Relaxed structures: P63/mmc Cr2AlC(0001) on P42/nmc HfO2(101)

7 cells of Cr2AlC(0001) on 2 of HfO2(101), with [1-540] along [010]; the film is strained by −3.2% and −4.6% in the plane and +1.8% along its normal. The learned potential PET-MAD placed the film on the substrate, for up to three pairs of terminations. DFT then relaxed up to 6 Å on each side of the interface, with the rest of the substrate held and the rest of the film rigid, and the same atoms of each slab alone.

The interface (14 Al, 14 C, 28 Cr, 28 Hf and 56 O atoms), relaxed in r2SCAN+rVV10:
140
Lattice="-7.1284 0 0 -3.5642 -6.265 0 0 0 46.08" pbc="T T F"
O -5.362 -0.582 7.086
O -1.798 -0.582 7.086
O -7.128 -4.027 7.289
O -3.564 -4.027 7.289
Hf -8.917 -4.963 7.92
Hf -5.352 -4.963 7.92
Hf -7.116 -1.741 8.017
Hf -3.552 -1.741 8.017
O -5.343 -2.621 8.601
O -1.778 -2.621 8.601
O -7.134 -6.151 8.846
O -3.57 -6.151 8.846
O -8.915 -4.756 9.988
O -5.35 -4.756 9.988
O -7.126 -2.003 10.251
O -3.562 -2.003 10.251
Hf -5.347 -2.885 10.846
Hf -1.783 -2.885 10.846
Hf -7.127 -5.988 10.89
Hf -3.563 -5.988 10.89
O -5.346 -0.586 11.474
O -1.782 -0.586 11.474
O -7.128 -4.116 11.741
O -3.564 -4.116 11.741
O -5.346 -2.7 12.931
O -1.782 -2.7 12.931
O -7.129 -6.243 13.215
O -3.564 -6.243 13.215
Hf -7.128 -3.965 13.806
Hf -3.564 -3.965 13.806
Hf -5.346 -0.832 13.806
Hf -1.782 -0.832 13.806
O -8.911 -4.819 14.396
O -5.346 -4.819 14.396
O -7.128 -2.097 14.68
O -3.564 -2.097 14.68
O -5.346 -0.672 15.862
O -1.782 -0.672 15.862
O -7.128 -4.215 16.146
O -3.564 -4.215 16.146
Hf -8.911 -5.069 16.737
Hf -5.346 -5.069 16.737
Hf -7.129 -1.937 16.737
Hf -3.564 -1.937 16.737
O -5.346 -2.791 17.327
O -1.782 -2.791 17.327
O -7.128 -0.069 17.612
O -3.564 -0.069 17.612
O -8.911 -4.909 18.793
O -5.346 -4.909 18.793
O -7.128 -2.188 19.077
O -3.564 -2.188 19.077
Hf -7.128 -6.174 19.668
Hf -3.564 -6.174 19.668
Hf -5.346 -3.042 19.668
Hf -1.782 -3.042 19.668
O -5.346 -0.763 20.259
O -1.782 -0.763 20.259
O -7.128 -4.306 20.543
O -3.564 -4.306 20.543
O -5.339 -2.866 21.734
O -1.817 -2.865 21.733
O -7.105 -0.15 22.02
O -3.571 -0.229 22
Hf -3.551 -4.178 22.631
Hf -7.105 -4.117 22.566
Hf -5.336 -1.019 22.62
Hf -1.763 -0.988 22.63
O -5.386 -5.043 23.083
O -8.841 -5.005 23.187
O -7.152 -2.237 23.44
O -3.585 -2.324 23.576
O -5.4 -0.843 24.745
O -3.577 -4.814 24.787
O -1.752 -0.838 24.759
O -7.091 -4.288 24.875
Hf -8.855 -5.164 25.486
Hf -7.133 -2.171 25.485
Hf -5.35 -5.141 25.633
Hf -3.561 -1.876 25.601
O -1.973 -3.14 25.995
O -5.238 -3.012 25.97
O -7.07 -6.207 26.491
O -7.194 -0.503 26.814
Cr -5.151 -2.868 28.037
Cr -2.5 -3.695 28.057
Cr -4.526 -5.615 28.248
Cr -7.159 -4.758 28.165
Cr -3.114 -0.967 28.227
Cr -5.739 -0.175 28.229
Cr -7.637 -1.833 28.273
C -4.08 -4.022 29.146
C -6.653 -3.17 29.191
C -2.07 -2.228 29.235
C -4.64 -1.378 29.23
C -6.108 -5.814 29.341
C -8.705 -4.931 29.25
C -7.131 -0.465 29.473
Cr -8.177 -3.449 30.349
Cr -3.605 -2.559 30.33
Cr -7.677 -6.134 30.402
Cr -3.08 -5.171 30.414
Cr -5.605 -4.303 30.361
Cr -6.112 -1.711 30.426
Cr -1.585 -0.777 30.465
Al -4.626 -5.525 32.51
Al -7.167 -4.641 32.483
Al -2.576 -3.732 32.501
Al -5.115 -2.863 32.515
Al -7.669 -1.977 32.512
Al -3.116 -1.072 32.51
Al -5.647 -0.163 32.507
Cr -7.668 -6.129 34.61
Cr -3.085 -5.234 34.61
Cr -5.631 -4.339 34.61
Cr -8.177 -3.444 34.61
Cr -3.594 -2.549 34.61
Cr -6.14 -1.654 34.61
Cr -1.558 -0.759 34.61
C -6.137 -5.829 35.729
C -8.683 -4.934 35.729
C -4.101 -4.039 35.729
C -6.646 -3.144 35.729
C -2.064 -2.249 35.729
C -4.61 -1.354 35.729
C -7.156 -0.459 35.729
Cr -4.606 -5.528 36.831
Cr -7.152 -4.633 36.831
Cr -2.569 -3.738 36.831
Cr -5.115 -2.843 36.831
Cr -7.661 -1.948 36.831
Cr -3.078 -1.053 36.831
Cr -5.624 -0.158 36.831
Al -7.654 -6.122 39.005
Al -3.071 -5.227 39.005
Al -5.617 -4.332 39.005
Al -8.163 -3.437 39.005
Al -3.581 -2.542 39.005
Al -6.127 -1.647 39.005
Al -1.544 -0.752 39.005

The strained slab of P63/mmc Cr2AlC(0001) alone (14 Al, 14 C and 28 Cr atoms), relaxed in r2SCAN+rVV10:
56
Lattice="-7.1284 0 0 -3.5642 -6.265 0 0 0 24" pbc="T T F"
Cr -4.844 -5.669 6.604
Cr -7.39 -4.774 6.604
Cr -2.807 -3.879 6.604
Cr -5.353 -2.984 6.604
Cr -7.899 -2.089 6.604
Cr -3.316 -1.194 6.604
Cr -5.862 -0.299 6.604
C -6.376 -5.969 7.668
C -8.922 -5.074 7.668
C -4.339 -4.179 7.668
C -6.885 -3.284 7.668
C -2.303 -2.389 7.668
C -4.848 -1.494 7.668
C -7.394 -0.599 7.668
Cr -3.323 -5.374 8.807
Cr -5.869 -4.479 8.807
Cr -8.415 -3.584 8.807
Cr -3.833 -2.689 8.807
Cr -6.378 -1.794 8.807
Cr -1.796 -0.899 8.807
Cr -4.342 -0.004 8.807
Al -4.862 -5.681 10.915
Al -7.408 -4.785 10.915
Al -2.826 -3.89 10.915
Al -5.372 -2.995 10.915
Al -7.917 -2.1 10.915
Al -3.335 -1.206 10.915
Al -5.881 -0.31 10.915
Cr -3.325 -5.377 13.02
Cr -5.871 -4.482 13.02
Cr -8.417 -3.587 13.02
Cr -3.834 -2.692 13.02
Cr -6.38 -1.797 13.02
Cr -1.797 -0.902 13.02
Cr -4.343 -0.007 13.02
C -6.377 -5.972 14.138
C -8.923 -5.077 14.138
C -4.34 -4.182 14.138
C -6.886 -3.287 14.138
C -2.304 -2.392 14.138
C -4.849 -1.497 14.138
C -7.395 -0.602 14.138
Cr -4.845 -5.671 15.24
Cr -7.391 -4.776 15.24
Cr -2.809 -3.881 15.24
Cr -5.355 -2.986 15.24
Cr -7.9 -2.091 15.24
Cr -3.318 -1.196 15.24
Cr -5.864 -0.301 15.24
Al -3.311 -5.37 17.415
Al -5.857 -4.475 17.415
Al -8.403 -3.58 17.415
Al -3.82 -2.685 17.415
Al -6.366 -1.79 17.415
Al -1.784 -0.895 17.415
Al -4.33 0 17.415

The interface (14 Al, 14 C, 28 Cr, 28 Hf and 56 O atoms), relaxed in r2SCAN+rVV10:
140
Lattice="-7.1284 0 0 -3.5642 -6.265 0 0 0 46.08" pbc="T T F"
O -5.362 -0.582 6.89
O -1.798 -0.582 6.89
O -7.128 -4.027 7.093
O -3.564 -4.027 7.093
Hf -8.917 -4.963 7.724
Hf -5.352 -4.963 7.724
Hf -7.116 -1.741 7.821
Hf -3.552 -1.741 7.821
O -5.343 -2.621 8.405
O -1.778 -2.621 8.405
O -7.134 -6.151 8.65
O -3.57 -6.151 8.65
O -8.915 -4.756 9.792
O -5.35 -4.756 9.792
O -7.126 -2.003 10.055
O -3.562 -2.003 10.055
Hf -7.127 -5.988 10.694
Hf -3.563 -5.988 10.694
Hf -5.347 -2.885 10.65
Hf -1.783 -2.885 10.65
O -5.346 -0.586 11.278
O -1.782 -0.586 11.278
O -7.128 -4.116 11.545
O -3.564 -4.116 11.545
O -5.346 -2.7 12.735
O -1.782 -2.7 12.735
O -7.129 -6.243 13.019
O -3.564 -6.243 13.019
Hf -7.128 -3.965 13.609
Hf -3.564 -3.965 13.609
Hf -5.346 -0.832 13.609
Hf -1.782 -0.832 13.609
O -8.911 -4.819 14.2
O -5.346 -4.819 14.2
O -7.128 -2.097 14.484
O -3.564 -2.097 14.484
O -5.346 -0.672 15.666
O -1.782 -0.672 15.666
O -7.128 -4.215 15.95
O -3.564 -4.215 15.95
Hf -8.911 -5.069 16.541
Hf -5.346 -5.069 16.541
Hf -7.129 -1.937 16.541
Hf -3.564 -1.937 16.541
O -5.346 -2.791 17.131
O -1.782 -2.791 17.131
O -7.128 -0.069 17.416
O -3.564 -0.069 17.416
O -8.911 -4.909 18.597
O -5.346 -4.909 18.597
O -7.128 -2.188 18.881
O -3.564 -2.188 18.881
Hf -7.128 -6.174 19.472
Hf -3.564 -6.174 19.472
Hf -5.346 -3.042 19.472
Hf -1.782 -3.042 19.472
O -5.346 -0.763 20.063
O -1.782 -0.763 20.063
O -7.128 -4.306 20.347
O -3.564 -4.306 20.347
O -5.38 -2.851 21.539
O -1.808 -2.874 21.531
O -7.065 -0.18 21.836
O -3.595 -0.218 21.809
Hf -3.523 -4.19 22.414
Hf -7.071 -4.13 22.368
Hf -5.328 -1.041 22.433
Hf -1.771 -0.964 22.443
O -5.331 -5.065 22.673
O -8.818 -4.979 23.094
O -7.219 -2.265 23.318
O -3.596 -2.355 23.356
O -5.387 -0.916 24.516
O -2.038 -0.633 24.531
O -3.632 -4.761 24.663
O -6.848 -4.418 24.783
Hf -8.809 -5.128 25.251
Hf -6.98 -2.316 25.337
Hf -3.492 -1.903 25.347
O -1.784 -3.061 25.46
Hf -5.196 -5.284 25.705
O -5.108 -2.979 26.206
O -4.014 -0.117 26.439
O -7.328 -0.701 26.513
Al -4.951 -2.908 28.111
Al -4.364 -0.124 28.23
Al -2.889 -4.641 28.333
Al -7.046 -1.032 28.283
Al -7.474 -3.675 28.382
Al -2.468 -1.976 28.406
Al -5.423 -5.451 28.523
Cr -5.428 -1.347 30.327
Cr -3.898 -5.829 30.446
Cr -8.472 -4.918 30.422
Cr -3.405 -3.159 30.439
Cr -7.996 -2.231 30.439
Cr -2.898 -0.443 30.436
Cr -5.941 -4.009 30.468
C -9.488 -6.134 31.516
C -9 -3.437 31.548
C -6.445 -2.517 31.53
C -3.918 -1.648 31.518
C -6.959 -5.218 31.558
C -4.411 -4.335 31.568
C -1.361 -0.748 31.555
Cr -4.411 -0.161 32.65
Cr -5.428 -5.526 32.674
Cr -2.874 -4.642 32.66
Cr -7.466 -3.724 32.662
Cr -4.921 -2.828 32.656
Cr -2.384 -1.944 32.657
Cr -6.947 -1.047 32.653
Al -3.893 -5.826 34.762
Al -8.475 -4.931 34.762
Al -5.929 -4.036 34.762
Al -3.384 -3.141 34.762
Al -7.966 -2.246 34.762
Al -5.42 -1.351 34.762
Al -2.874 -0.456 34.762
Cr -5.423 -5.522 36.867
Cr -2.877 -4.627 36.867
Cr -7.46 -3.732 36.867
Cr -4.914 -2.837 36.867
Cr -2.368 -1.942 36.867
Cr -6.95 -1.047 36.867
Cr -4.404 -0.152 36.867
C -9.5 -6.117 38.009
C -6.954 -5.222 38.009
C -4.408 -4.327 38.009
C -8.991 -3.432 38.009
C -6.445 -2.537 38.009
C -3.899 -1.642 38.009
C -1.353 -0.747 38.009
Cr -3.903 -5.817 39.092
Cr -8.485 -4.922 39.092
Cr -5.939 -4.027 39.092
Cr -3.394 -3.132 39.092
Cr -7.976 -2.237 39.092
Cr -5.43 -1.342 39.092
Cr -2.884 -0.447 39.092

The strained slab of P63/mmc Cr2AlC(0001) alone (14 Al, 14 C and 28 Cr atoms), relaxed in r2SCAN+rVV10:
56
Lattice="-7.1284 0 0 -3.5642 -6.265 0 0 0 24" pbc="T T F"
Al -5.465 -5.447 6.628
Al -2.919 -4.551 6.628
Al -7.502 -3.656 6.628
Al -4.956 -2.761 6.628
Al -2.41 -1.867 6.628
Al -6.993 -0.972 6.628
Al -4.447 -0.076 6.628
Cr -3.935 -5.747 8.744
Cr -8.518 -4.852 8.744
Cr -5.972 -3.957 8.744
Cr -3.426 -3.062 8.744
Cr -8.008 -2.167 8.744
Cr -5.463 -1.272 8.744
Cr -2.917 -0.377 8.744
C -9.533 -6.048 9.865
C -6.987 -5.153 9.865
C -4.441 -4.258 9.865
C -9.023 -3.363 9.865
C -6.477 -2.468 9.865
C -3.932 -1.573 9.865
C -1.386 -0.678 9.865
Cr -5.455 -5.453 10.98
Cr -2.91 -4.558 10.98
Cr -7.492 -3.663 10.98
Cr -4.946 -2.768 10.98
Cr -2.4 -1.873 10.98
Cr -6.983 -0.978 10.98
Cr -4.437 -0.083 10.98
Al -3.922 -5.756 13.085
Al -8.505 -4.862 13.085
Al -5.959 -3.966 13.085
Al -3.413 -3.071 13.085
Al -7.995 -2.176 13.085
Al -5.449 -1.282 13.085
Al -2.904 -0.386 13.085
Cr -5.452 -5.452 15.19
Cr -2.906 -4.557 15.19
Cr -7.489 -3.662 15.19
Cr -4.943 -2.767 15.19
Cr -2.397 -1.872 15.19
Cr -6.98 -0.977 15.19
Cr -4.434 -0.082 15.19
C -9.529 -6.047 16.332
C -6.984 -5.152 16.332
C -4.438 -4.257 16.332
C -9.02 -3.362 16.332
C -6.474 -2.467 16.332
C -3.929 -1.572 16.332
C -1.383 -0.677 16.332
Cr -3.932 -5.748 17.415
Cr -8.515 -4.853 17.415
Cr -5.969 -3.958 17.415
Cr -3.423 -3.063 17.415
Cr -8.005 -2.168 17.415
Cr -5.46 -1.273 17.415
Cr -2.914 -0.378 17.415
